Relaxed structures from a DFT study of gaseous CoH(CO)4; name: tetracarbonylhydridocobalt

They can include metastable forms and fragments. An ion may have rearranged or come apart. Learned potentials proposed many of the starting structures.

The neutral form of CoH(CO)4 (4 C, 1 Co, 1 H and 4 O atoms, singlet), relaxed in ωB97X-D3(BJ):
10
pbc="F F F"
Co 0.079 0.031 -0.045
H 1.282 0.511 -0.739
C -0.661 0.414 -1.637
O -1.075 0.672 -2.662
C -1.401 -0.559 0.813
O -2.328 -0.928 1.349
C 0.489 1.405 1.038
O 0.794 2.285 1.687
C 1.075 -1.459 0.075
O 1.747 -2.373 0.12

The cation of CoH(CO)4 (4 C, 1 Co, 1 H and 4 O atoms, charge +1, doublet), relaxed in ωB97X-D3(BJ):
10
pbc="F F F"
Co 0.031 -0.223 -0.263
H 1.182 0.082 -1.12
C -0.802 0.717 -1.661
O -1.24 1.289 -2.517
C -1.519 -0.774 0.744
O -2.416 -1.086 1.333
C 0.516 1.333 0.864
O 0.841 2.223 1.458
C 1.303 -1.434 0.403
O 2.106 -2.127 0.76

The anion of CoH(CO)4 (4 C, 1 Co, 1 H and 4 O atoms, charge -1, doublet), relaxed in ωB97X-D3(BJ):
10
pbc="F F F"
Co -0.069 0.337 -0.124
H 2.098 -0.68 -0.43
C -0.63 0.497 -1.809
O -1.051 0.531 -2.883
C -1.416 -0.48 0.696
O -2.21 -1.106 1.243
C 0.324 1.699 0.958
O 0.534 2.532 1.729
C 1.15 -1.104 0.085
O 1.27 -2.226 0.536
